Relaxed structures from a DFT study of interstitial F at the Σ5 (210)[001] symmetric tilt grain boundary in CsCl-type RuAl

They can include metastable forms and reference structures, such as a clean host or a free molecule. Learned potentials proposed many of the starting structures, and made any amorphous part.

A bicrystal and its third vector (Al102FRu102), relaxed in r2SCAN:
205
Lattice="8.9491 0 0 0 13.3405 0.0094 0 0.0162 23.1771" pbc="T T T"
Al 1.493 8.789 0.237
Al 4.475 8.787 0.237
Al 7.457 8.789 0.237
Ru 0 10.859 0.198
Ru 2.983 10.86 0.198
Ru 5.966 10.86 0.198
Al 1.49 2.011 0.323
Al 4.475 2.012 0.322
Al 7.459 2.011 0.323
Ru 0 4 0.525
Ru 2.983 4 0.523
Ru 5.966 4 0.523
Al 1.491 5.795 1.627
Al 4.475 5.798 1.627
Al 7.459 5.795 1.627
Al 1.489 12.452 1.63
Al 4.475 12.453 1.628
Al 7.461 12.452 1.63
Ru 0 1.162 2.049
Ru 2.983 1.161 2.045
Ru 5.967 1.161 2.045
Ru 0 7.876 1.979
Ru 2.982 7.877 1.98
Ru 5.967 7.877 1.98
Al 1.491 3.216 2.71
Al 4.475 3.218 2.704
Al 7.459 3.216 2.71
Al 1.49 9.855 2.736
Al 4.475 9.856 2.73
Al 7.459 9.855 2.736
Ru 0 5.162 3.472
Ru 2.983 5.162 3.468
Ru 5.966 5.162 3.468
Ru 0 11.793 3.467
Ru 2.983 11.791 3.459
Ru 5.966 11.791 3.459
Al 1.495 0.491 4.089
Al 4.475 0.491 4.082
Al 7.454 0.491 4.089
Al 1.492 7.197 4.055
Al 4.475 7.195 4.055
Al 7.457 7.197 4.055
Ru 0 2.485 4.701
Ru 2.987 2.49 4.695
Ru 5.962 2.49 4.695
Ru 0 9.161 4.725
Ru 2.985 9.161 4.722
Ru 5.964 9.161 4.722
Al 1.49 4.452 5.459
Al 4.475 4.456 5.459
Al 7.459 4.452 5.459
Al 1.494 11.098 5.52
Al 4.475 11.101 5.515
Al 7.455 11.098 5.52
Ru 0 6.501 6.057
Ru 2.982 6.501 6.055
Ru 5.967 6.5 6.055
Ru 0 13.119 6.063
Ru 2.993 13.128 6.067
Ru 5.956 13.128 6.067
Al 1.511 1.821 6.671
Al 4.475 1.829 6.681
Al 7.439 1.821 6.671
Al 1.499 8.49 6.703
Al 4.475 8.486 6.706
Al 7.45 8.49 6.703
Ru 0 3.774 7.459
Ru 2.98 3.8 7.456
Ru 5.97 3.8 7.456
Ru 0 10.383 7.558
Ru 2.992 10.395 7.551
Ru 5.957 10.395 7.551
Al 1.489 5.821 7.976
Al 4.475 5.824 7.973
Al 7.461 5.821 7.976
Al 1.533 12.481 8.015
Al 7.416 12.481 8.015
Al 4.475 12.481 8.054
Ru 0 1.146 8.646
Ru 2.997 1.194 8.706
Ru 5.953 1.194 8.706
Ru 0 7.799 8.798
Ru 2.988 7.788 8.819
Ru 5.961 7.787 8.819
Al 1.47 3.095 9.509
Al 4.475 3.111 9.492
Al 7.48 3.095 9.509
Al 1.517 9.7 9.701
Al 4.475 9.713 9.713
Al 7.432 9.7 9.701
Ru 0 11.785 9.949
Ru 0 5.208 9.963
Ru 2.985 5.201 9.962
Ru 5.965 5.201 9.962
Ru 2.976 11.84 10.079
Ru 5.973 11.84 10.079
Al 1.586 0.542 10.53
Al 7.363 0.542 10.53
Al 4.475 0.562 10.608
Ru 1.472 7.189 10.804
Ru 4.475 7.164 10.811
Ru 7.478 7.189 10.804
F 0 0.527 11.646
Ru 2.951 2.495 11.768
Ru 5.998 2.495 11.768
Al 4.475 4.584 11.838
Al 1.521 4.675 11.843
Al 7.428 4.675 11.843
Al 1.443 11.318 11.907
Al 4.475 11.344 11.914
Al 7.506 11.318 11.907
Ru 0 9.32 12.127
Ru 2.977 9.363 12.126
Ru 5.972 9.363 12.126
Ru 0 2.806 12.204
Al 4.475 0.931 13.229
Al 1.505 7.561 13.23
Al 4.475 7.578 13.22
Al 7.445 7.561 13.23
Al 1.558 0.94 13.301
Al 7.391 0.94 13.301
Ru 0 5.526 13.608
Ru 3.002 5.502 13.615
Ru 5.948 5.502 13.615
Ru 2.97 12.208 13.625
Ru 5.98 12.208 13.625
Ru 0 12.165 13.739
Al 1.472 3.521 14.325
Al 7.477 3.521 14.325
Al 1.51 10.141 14.32
Al 7.439 10.141 14.32
Al 4.475 10.159 14.316
Al 4.475 3.527 14.363
Ru 0 1.565 15.091
Ru 3.007 1.583 15.113
Ru 5.942 1.583 15.113
Ru 0 8.213 15.073
Ru 2.989 8.204 15.075
Ru 5.961 8.204 15.075
Al 1.485 6.175 15.667
Al 4.475 6.172 15.685
Al 7.464 6.175 15.667
Al 1.506 12.882 15.726
Al 4.475 12.863 15.691
Al 7.443 12.882 15.726
Ru 0 4.2 16.35
Ru 2.972 4.2 16.337
Ru 5.977 4.2 16.337
Ru 0 10.876 16.319
Ru 2.985 10.883 16.318
Ru 5.964 10.883 16.318
Al 1.486 2.258 17.149
Al 7.464 2.258 17.149
Al 1.493 8.911 17.06
Al 4.475 8.91 17.061
Al 7.457 8.911 17.06
Al 4.475 2.275 17.168
Ru 0 0.23 17.704
Ru 2.988 0.236 17.697
Ru 5.961 0.236 17.697
Ru 0 6.86 17.664
Ru 2.98 6.863 17.668
Ru 5.969 6.863 17.668
Al 1.493 4.873 18.327
Al 4.475 4.874 18.319
Al 7.457 4.873 18.327
Al 1.492 11.545 18.316
Al 4.475 11.547 18.316
Al 7.457 11.545 18.316
Ru 0 9.567 19.054
Ru 2.984 9.567 19.052
Ru 5.966 9.567 19.052
Ru 0 2.97 19.178
Ru 2.982 2.971 19.181
Ru 5.967 2.971 19.181
Al 1.491 7.543 19.584
Al 4.475 7.54 19.582
Al 7.459 7.543 19.584
Al 1.493 0.883 19.659
Al 4.475 0.883 19.661
Al 7.456 0.883 19.659
Ru 0 12.197 20.343
Ru 2.983 12.2 20.343
Ru 5.967 12.2 20.343
Ru 0 5.582 20.429
Ru 2.983 5.58 20.429
Ru 5.966 5.581 20.429
Al 1.492 10.286 21.078
Al 4.475 10.288 21.078
Al 7.458 10.286 21.078
Al 1.49 3.66 21.313
Al 4.475 3.659 21.313
Al 7.459 3.659 21.313
Ru 0 8.191 21.562
Ru 2.984 8.193 21.561
Ru 5.965 8.193 21.561
Ru 0 1.524 21.667
Ru 2.983 1.524 21.668
Ru 5.966 1.524 21.668
Al 1.491 12.817 22.211
Al 4.475 12.816 22.211
Al 7.458 12.817 22.211
Ru 1.493 6.227 22.409
Ru 4.475 6.226 22.408
Ru 7.457 6.228 22.409
